Relaxed structures from a DFT study of Pt on Si's site at the Lomer edge dislocation in Si (Fd-3m)

They can include metastable forms and reference structures, such as a clean host or a free molecule. Learned potentials proposed many of the starting structures, and made any amorphous part.

The defect in the dipole's cell (PtSi559, charge +2), relaxed in r2SCAN:
560
Lattice="19.118 -19.3038 -1.9265 19.1181 19.3038 1.9234 0 0 15.3992" pbc="T T T"
Si 19.198 -17.251 -0.002
Si 21.21 -15.867 -0.004
Si 17.379 -15.844 -0.004
Si 15.896 -11.678 -0.002
Si 19.628 -11.738 -0.004
Si 23.467 -11.73 -0.003
Si 12.129 -11.553 0
Si 25.447 -10.367 -0.002
Si 14.051 -10.285 -0.002
Si 17.783 -10.314 -0.003
Si 21.55 -10.341 -0.003
Si 8.275 -6.475 -0.001
Si 12.119 -6.466 -0.002
Si 15.834 -6.29 -0.003
Si 19.536 -6.182 -0.002
Si 23.404 -6.165 -0.002
Si 27.364 -6.049 -0.002
Si 31.276 -6.036 -0.002
Si 10.193 -5.235 -0.002
Si 6.49 -5.02 -0.001
Si 13.901 -5.013 -0.003
Si 17.59 -4.794 -0.002
Si 21.404 -4.799 -0.002
Si 25.312 -4.757 -0.002
Si 33.337 -4.74 -0.001
Si 29.319 -4.575 -0.002
Si 9.004 -1.24 -0.002
Si 11.384 -1.239 -0.001
Si 5.417 -0.762 0
Si 22.781 -0.781 0.001
Si 1.546 -0.707 0.001
Si 14.967 -0.745 -0.002
Si 35.904 -0.667 -0.002
Si 18.885 -0.556 -0.001
Si 26.7 -0.568 -0.002
Si 31.962 -0.548 -0.002
Si 20.2 2.055 1.796
Si 18.842 -18.593 1.922
Si 17.579 -14.488 1.922
Si 21.394 -14.496 1.921
Si 19.527 -13.106 1.921
Si 23.393 -13.133 1.922
Si 15.821 -12.99 1.923
Si 10.196 -9.012 1.924
Si 14.057 -8.999 1.923
Si 17.786 -8.976 1.921
Si 21.552 -8.95 1.922
Si 25.45 -8.933 1.923
Si 29.314 -8.929 1.925
Si 8.257 -7.749 1.924
Si 12.125 -7.741 1.922
Si 15.901 -7.607 1.92
Si 19.63 -7.552 1.921
Si 23.472 -7.567 1.923
Si 27.382 -7.489 1.926
Si 10.198 -3.991 1.923
Si 6.591 -3.721 1.925
Si 13.812 -3.71 1.92
Si 17.414 -3.402 1.895
Si 21.245 -3.421 1.919
Si 25.211 -3.383 1.94
Si 33.465 -3.343 1.924
Si 29.323 -3.118 1.927
Si 8.509 -2.473 1.922
Si 11.885 -2.472 1.923
Si 4.99 -2.093 1.925
Si 15.403 -2.077 1.917
Si 23.14 -2.074 1.925
Si 19.25 -1.991 1.902
Si 35.566 -2.019 1.923
Si 27.084 -1.91 1.926
Si 31.569 -1.898 1.923
Si 7.937 1.9 1.923
Si 12.431 1.904 1.925
Si 3.94 2.023 1.923
Si 16.415 2.048 1.925
Si 24.1 2.059 1.898
Si 34.515 2.096 1.922
Si 27.618 2.468 1.919
Si 30.998 2.478 1.926
Si 10.185 3.118 1.924
Si 6.041 3.347 1.923
Si 14.317 3.358 1.927
Si 22.089 3.394 1.872
Si 18.246 3.475 1.922
Si 25.685 3.7 1.918
Si 32.915 3.725 1.923
Si 29.303 3.989 1.923
Si 8.254 7.486 1.924
Si 12.125 7.488 1.925
Si 16.024 7.582 1.927
Si 19.872 7.562 1.923
Si 23.605 7.615 1.924
Si 27.377 7.741 1.923
Si 10.191 8.929 1.925
Si 14.048 8.944 1.926
Si 17.95 8.958 1.925
Si 21.719 8.982 1.924
Si 25.449 9.003 1.924
Si 29.307 9.011 1.922
Si 23.684 12.994 1.925
Si 16.111 13.138 1.925
Si 19.977 13.111 1.926
Si 18.11 14.501 1.925
Si 21.926 14.492 1.924
Si 19.198 -17.251 3.848
Si 21.21 -15.867 3.846
Si 17.379 -15.844 3.846
Si 15.896 -11.677 3.848
Si 19.628 -11.737 3.846
Si 23.467 -11.73 3.847
Si 12.128 -11.554 3.849
Si 25.447 -10.367 3.848
Si 14.049 -10.285 3.847
Si 17.783 -10.313 3.846
Si 21.549 -10.341 3.847
Si 12.12 -6.466 3.847
Si 15.842 -6.28 3.835
Si 19.534 -6.18 3.843
Si 23.403 -6.164 3.848
Si 31.276 -6.036 3.85
Si 10.193 -5.237 3.848
Si 6.49 -5.021 3.849
Si 13.902 -5.012 3.844
Si 17.599 -4.775 3.83
Si 21.402 -4.797 3.843
Si 33.337 -4.74 3.849
Si 9.005 -1.24 3.847
Si 11.385 -1.239 3.848
Si 5.416 -0.762 3.85
Si 14.971 -0.752 3.846
Si 18.841 -0.694 3.844
Si 22.727 -0.682 3.813
Si 35.903 -0.666 3.848
Si 26.668 -0.554 3.844
Si 31.959 -0.546 3.848
Si 7.546 0.55 3.848
Si 12.836 0.554 3.847
Si 3.602 0.67 3.848
Si 16.776 0.685 3.841
Si 20.656 0.713 3.767
Si 24.531 0.756 3.84
Si 34.088 0.765 3.847
Si 28.118 1.241 3.847
Si 30.498 1.243 3.848
Si 10.187 4.578 3.849
Si 6.167 4.744 3.848
Si 21.897 4.77 3.823
Si 25.598 5.005 3.841
Si 33.015 5.023 3.848
Si 29.308 5.235 3.847
Si 8.228 6.04 3.849
Si 19.967 6.185 3.842
Si 23.658 6.275 3.829
Si 27.378 6.463 3.846
Si 31.226 6.475 3.847
Si 25.454 10.287 3.85
Si 23.609 11.68 3.849
Si 20.308 17.255 3.848
Si 8.274 -6.478 3.851
Si 27.365 -6.051 3.858
Si 25.313 -4.762 3.861
Si 29.319 -4.577 3.851
Si 1.545 -0.707 3.851
Si 14.203 4.75 3.852
Si 18.086 4.824 3.856
Si 12.146 6.043 3.851
Si 16.091 6.181 3.853
Si 17.953 10.348 3.851
Si 21.721 10.318 3.85
Si 14.054 10.374 3.852
Si 16.036 11.735 3.85
Si 19.876 11.742 3.85
Si 12.13 11.823 3.851
Si 22.126 15.847 3.851
Si 18.296 15.871 3.851
Si 20.301 2.048 5.742
Si 18.841 -18.593 5.772
Si 17.579 -14.488 5.772
Si 21.394 -14.496 5.771
Si 19.527 -13.105 5.771
Si 23.393 -13.133 5.772
Si 15.82 -12.99 5.772
Si 10.195 -9.014 5.774
Si 14.06 -8.994 5.769
Si 17.785 -8.973 5.769
Si 21.549 -8.948 5.771
Si 25.448 -8.933 5.773
Si 29.314 -8.93 5.776
Si 8.25 -7.759 5.772
Si 12.124 -7.742 5.771
Si 15.904 -7.599 5.764
Si 23.47 -7.565 5.773
Si 19.628 -7.549 5.77
Si 27.381 -7.49 5.779
Si 10.196 -3.991 5.772
Si 6.59 -3.72 5.774
Si 13.807 -3.713 5.771
Si 17.39 -3.441 5.768
Si 21.216 -3.429 5.769
Si 25.164 -3.343 5.77
Si 33.461 -3.342 5.773
Si 29.311 -3.113 5.773
Si 8.508 -2.472 5.772
Si 11.883 -2.473 5.772
Si 4.989 -2.093 5.774
Si 15.401 -2.084 5.77
Si 19.205 -2.038 5.77
Si 23.055 -2.012 5.762
Si 35.564 -2.018 5.772
Si 27.059 -1.897 5.772
Si 31.563 -1.896 5.773
Si 7.94 1.899 5.773
Si 12.443 1.9 5.773
Si 3.94 2.023 5.774
Si 16.442 2.027 5.772
Si 24.102 2.084 5.768
Si 34.515 2.096 5.772
Si 27.62 2.474 5.773
Si 30.995 2.474 5.774
Si 10.191 3.116 5.774
Si 6.042 3.346 5.773
Si 14.337 3.349 5.773
Si 18.287 3.438 5.767
Si 22.115 3.445 5.766
Si 25.695 3.714 5.773
Si 32.913 3.723 5.772
Si 29.307 3.993 5.774
Si 8.255 7.486 5.775
Si 12.126 7.487 5.776
Si 16.028 7.576 5.778
Si 19.875 7.554 5.771
Si 23.595 7.593 5.763
Si 27.375 7.737 5.772
Si 10.192 8.928 5.776
Si 14.051 8.941 5.777
Si 17.952 8.953 5.773
Si 21.719 8.976 5.772
Si 25.439 8.99 5.766
Si 29.304 9.01 5.771
Si 23.684 12.992 5.775
Si 16.112 13.137 5.776
Si 19.978 13.109 5.776
Si 18.111 14.5 5.776
Si 21.926 14.491 5.775
Si 19.198 -17.252 7.698
Si 21.21 -15.867 7.695
Si 17.379 -15.844 7.696
Si 15.896 -11.674 7.697
Si 19.627 -11.736 7.696
Si 23.465 -11.73 7.696
Si 12.132 -11.548 7.7
Si 25.446 -10.367 7.697
Si 14.054 -10.276 7.697
Si 17.782 -10.309 7.696
Si 21.548 -10.34 7.696
Si 8.273 -6.479 7.695
Si 12.118 -6.467 7.697
Si 15.832 -6.295 7.696
Si 19.531 -6.183 7.697
Si 23.396 -6.162 7.697
Si 27.35 -6.035 7.697
Si 31.272 -6.034 7.697
Si 10.191 -5.237 7.695
Si 6.489 -5.021 7.698
Si 13.9 -5.013 7.696
Si 17.583 -4.797 7.697
Si 21.397 -4.796 7.698
Si 25.288 -4.736 7.698
Si 33.335 -4.74 7.697
Si 29.312 -4.572 7.697
Si 9.005 -1.24 7.697
Si 11.386 -1.24 7.697
Si 5.416 -0.762 7.699
Si 14.972 -0.756 7.697
Si 1.545 -0.707 7.7
Si 18.843 -0.702 7.698
Si 22.718 -0.671 7.699
Si 35.902 -0.666 7.698
Si 26.662 -0.55 7.698
Si 31.957 -0.546 7.698
Si 7.546 0.55 7.698
Si 12.839 0.552 7.698
Si 3.602 0.67 7.698
Si 16.782 0.677 7.698
Si 20.656 0.709 7.698
Si 24.528 0.76 7.699
Si 34.087 0.765 7.696
Si 28.116 1.242 7.699
Si 30.497 1.243 7.699
Si 10.19 4.576 7.699
Si 6.168 4.744 7.698
Si 14.212 4.743 7.699
Si 18.107 4.803 7.698
Si 21.916 4.799 7.699
Si 25.601 5.012 7.7
Si 33.014 5.023 7.697
Si 29.311 5.237 7.7
Si 8.229 6.039 7.699
Si 12.153 6.038 7.698
Si 16.106 6.168 7.698
Si 19.973 6.189 7.699
Si 23.67 6.295 7.699
Si 27.383 6.466 7.699
Si 31.229 6.478 7.699
Si 17.955 10.344 7.7
Si 21.722 10.311 7.7
Si 25.445 10.271 7.698
Si 14.054 10.375 7.699
Si 16.037 11.733 7.7
Si 19.878 11.738 7.7
Si 23.608 11.676 7.698
Si 12.13 11.823 7.7
Si 22.125 15.848 7.7
Si 18.294 15.871 7.7
Si 20.307 17.255 7.698
Si 18.841 -18.593 9.621
Si 17.578 -14.488 9.621
Si 21.394 -14.496 9.62
Si 19.527 -13.105 9.62
Si 23.392 -13.133 9.621
Si 15.821 -12.988 9.62
Si 10.197 -9.012 9.624
Si 14.061 -8.993 9.627
Si 17.786 -8.973 9.623
Si 21.55 -8.948 9.622
Si 25.448 -8.933 9.621
Si 29.314 -8.931 9.617
Si 8.257 -7.749 9.622
Si 12.126 -7.74 9.623
Si 15.905 -7.598 9.629
Si 23.47 -7.565 9.622
Si 19.628 -7.549 9.624
Si 27.381 -7.49 9.616
Si 10.195 -3.993 9.621
Si 6.591 -3.72 9.623
Si 13.806 -3.713 9.622
Si 17.39 -3.441 9.626
Si 21.216 -3.429 9.626
Si 25.164 -3.344 9.626
Si 33.461 -3.342 9.623
Si 29.311 -3.113 9.622
Si 8.508 -2.472 9.621
Si 11.881 -2.474 9.622
Si 4.989 -2.093 9.623
Si 15.4 -2.084 9.624
Si 19.205 -2.038 9.626
Si 23.055 -2.012 9.635
Si 35.564 -2.019 9.622
Si 27.059 -1.897 9.624
Si 31.563 -1.896 9.622
Si 7.94 1.899 9.623
Si 12.443 1.9 9.623
Si 3.94 2.022 9.623
Si 16.442 2.027 9.624
Si 24.102 2.084 9.63
Si 34.515 2.096 9.622
Si 27.62 2.474 9.625
Si 30.995 2.474 9.624
Si 10.191 3.116 9.623
Si 6.042 3.346 9.622
Si 14.337 3.349 9.624
Si 18.286 3.439 9.63
Si 22.115 3.445 9.632
Si 25.695 3.713 9.627
Si 32.913 3.722 9.621
Si 29.307 3.992 9.624
Si 8.254 7.485 9.623
Si 12.127 7.485 9.622
Si 16.028 7.576 9.619
Si 19.875 7.554 9.626
Si 23.595 7.594 9.636
Si 27.376 7.738 9.626
Si 10.195 8.924 9.623
Si 14.052 8.939 9.62
Si 17.953 8.953 9.625
Si 21.719 8.976 9.627
Si 25.44 8.99 9.629
Si 29.305 9.011 9.623
Si 23.683 12.992 9.623
Si 16.11 13.138 9.624
Si 19.977 13.109 9.624
Si 18.109 14.5 9.624
Si 21.925 14.491 9.623
Si 20.3 2.049 9.655
Si 19.198 -17.252 11.547
Si 21.21 -15.867 11.545
Si 17.379 -15.844 11.545
Si 15.896 -11.677 11.547
Si 19.628 -11.737 11.546
Si 23.466 -11.73 11.546
Si 12.13 -11.553 11.549
Si 25.447 -10.367 11.546
Si 14.051 -10.284 11.548
Si 17.783 -10.312 11.546
Si 21.549 -10.341 11.546
Si 8.276 -6.475 11.548
Si 12.121 -6.466 11.548
Si 23.402 -6.164 11.547
Si 27.365 -6.051 11.538
Si 31.277 -6.037 11.545
Si 10.194 -5.235 11.547
Si 6.491 -5.02 11.548
Si 13.903 -5.011 11.549
Si 25.313 -4.762 11.534
Si 33.337 -4.74 11.547
Si 29.319 -4.578 11.544
Si 9.005 -1.24 11.547
Si 11.385 -1.24 11.547
Si 5.416 -0.762 11.549
Si 14.971 -0.752 11.549
Si 1.544 -0.707 11.55
Si 35.903 -0.667 11.547
Si 31.959 -0.547 11.548
Si 7.545 0.549 11.547
Si 12.836 0.554 11.549
Si 3.602 0.67 11.547
Si 34.088 0.765 11.546
Si 28.118 1.241 11.55
Si 30.498 1.242 11.549
Si 10.187 4.577 11.548
Si 6.166 4.744 11.547
Si 14.203 4.749 11.545
Si 18.085 4.825 11.54
Si 33.015 5.025 11.545
Si 8.227 6.039 11.548
Si 12.147 6.041 11.546
Si 16.09 6.182 11.544
Si 31.227 6.477 11.546
Si 17.953 10.348 11.548
Si 21.721 10.318 11.549
Si 25.454 10.287 11.547
Si 14.054 10.374 11.545
Si 16.036 11.735 11.548
Si 19.876 11.742 11.549
Si 23.609 11.681 11.548
Si 12.13 11.822 11.546
Si 22.125 15.847 11.549
Si 18.294 15.871 11.549
Si 20.306 17.255 11.547
Si 15.843 -6.279 11.558
Si 19.534 -6.18 11.551
Si 17.599 -4.774 11.565
Si 21.402 -4.797 11.552
Si 18.841 -0.694 11.552
Si 22.727 -0.682 11.584
Si 26.668 -0.554 11.552
Si 16.776 0.685 11.555
Si 20.656 0.714 11.629
Si 24.53 0.755 11.557
Si 21.896 4.771 11.575
Si 25.598 5.006 11.558
Si 29.309 5.236 11.55
Si 19.967 6.186 11.555
Si 23.658 6.274 11.569
Si 27.379 6.463 11.551
Si 18.843 -18.593 13.471
Si 17.579 -14.488 13.471
Si 21.394 -14.496 13.47
Si 19.528 -13.106 13.47
Si 23.392 -13.133 13.471
Si 15.821 -12.99 13.471
Si 10.196 -9.012 13.474
Si 14.057 -8.999 13.473
Si 17.786 -8.976 13.472
Si 21.552 -8.95 13.471
Si 25.45 -8.933 13.472
Si 29.314 -8.929 13.471
Si 8.256 -7.749 13.472
Si 12.125 -7.741 13.472
Si 15.901 -7.607 13.473
Si 19.63 -7.552 13.473
Si 23.472 -7.567 13.472
Si 27.381 -7.489 13.47
Si 10.199 -3.99 13.472
Si 6.591 -3.72 13.474
Si 13.812 -3.709 13.473
Si 17.414 -3.402 13.499
Si 21.245 -3.421 13.477
Si 25.21 -3.383 13.456
Si 33.465 -3.343 13.473
Si 29.323 -3.118 13.468
Si 8.51 -2.473 13.472
Si 11.886 -2.471 13.473
Si 4.99 -2.093 13.473
Si 15.404 -2.077 13.478
Si 23.139 -2.073 13.473
Si 19.25 -1.99 13.494
Si 35.566 -2.019 13.472
Si 27.084 -1.911 13.47
Si 31.569 -1.898 13.472
Si 7.937 1.899 13.473
Si 12.431 1.904 13.472
Si 3.939 2.022 13.473
Si 16.415 2.048 13.471
Si 24.099 2.06 13.5
Si 34.516 2.096 13.471
Si 27.618 2.469 13.478
Si 30.998 2.478 13.472
Si 10.184 3.117 13.473
Si 6.04 3.346 13.472
Si 14.317 3.357 13.471
Si 22.088 3.394 13.525
Si 18.244 3.476 13.473
Si 25.685 3.699 13.481
Si 32.916 3.725 13.469
Si 29.304 3.989 13.474
Si 8.254 7.486 13.473
Si 12.124 7.488 13.472
Si 16.024 7.583 13.47
Si 19.872 7.562 13.475
Si 23.605 7.615 13.475
Si 27.378 7.741 13.474
Si 10.191 8.928 13.471
Si 14.048 8.944 13.471
Si 17.95 8.958 13.473
Si 21.719 8.982 13.474
Si 25.449 9.003 13.471
Si 29.307 9.011 13.472
Si 23.684 12.994 13.473
Si 16.111 13.138 13.473
Si 19.977 13.111 13.474
Si 18.11 14.501 13.474
Si 21.926 14.492 13.474
Si 20.197 2.058 13.598
Si 7.546 0.55 15.398
Si 12.831 0.559 15.398
Si 3.602 0.67 15.397
Si 16.763 0.707 15.398
Pt 20.821 0.664 15.395
Si 24.554 0.696 15.398
Si 34.089 0.764 15.396
Si 28.135 1.233 15.398
Si 30.511 1.248 15.398
Si 10.185 4.578 15.398
Si 6.166 4.744 15.397
Si 14.201 4.752 15.398
Si 18.074 4.84 15.398
Si 21.92 4.818 15.398
Si 25.602 5.011 15.399
Si 33.016 5.023 15.396
Si 29.311 5.236 15.398
Si 8.227 6.04 15.398
Si 12.144 6.044 15.398
Si 16.084 6.191 15.398
Si 19.964 6.195 15.398
Si 23.678 6.304 15.399
Si 27.383 6.465 15.398
Si 31.229 6.476 15.397
Si 17.953 10.349 15.399
Si 21.721 10.319 15.399
Si 25.453 10.287 15.398
Si 14.054 10.374 15.398
Si 16.036 11.736 15.399
Si 19.876 11.743 15.399
Si 23.609 11.681 15.398
Si 12.13 11.823 15.398
Si 22.126 15.848 15.4
Si 18.295 15.871 15.4
Si 20.307 17.255 15.397
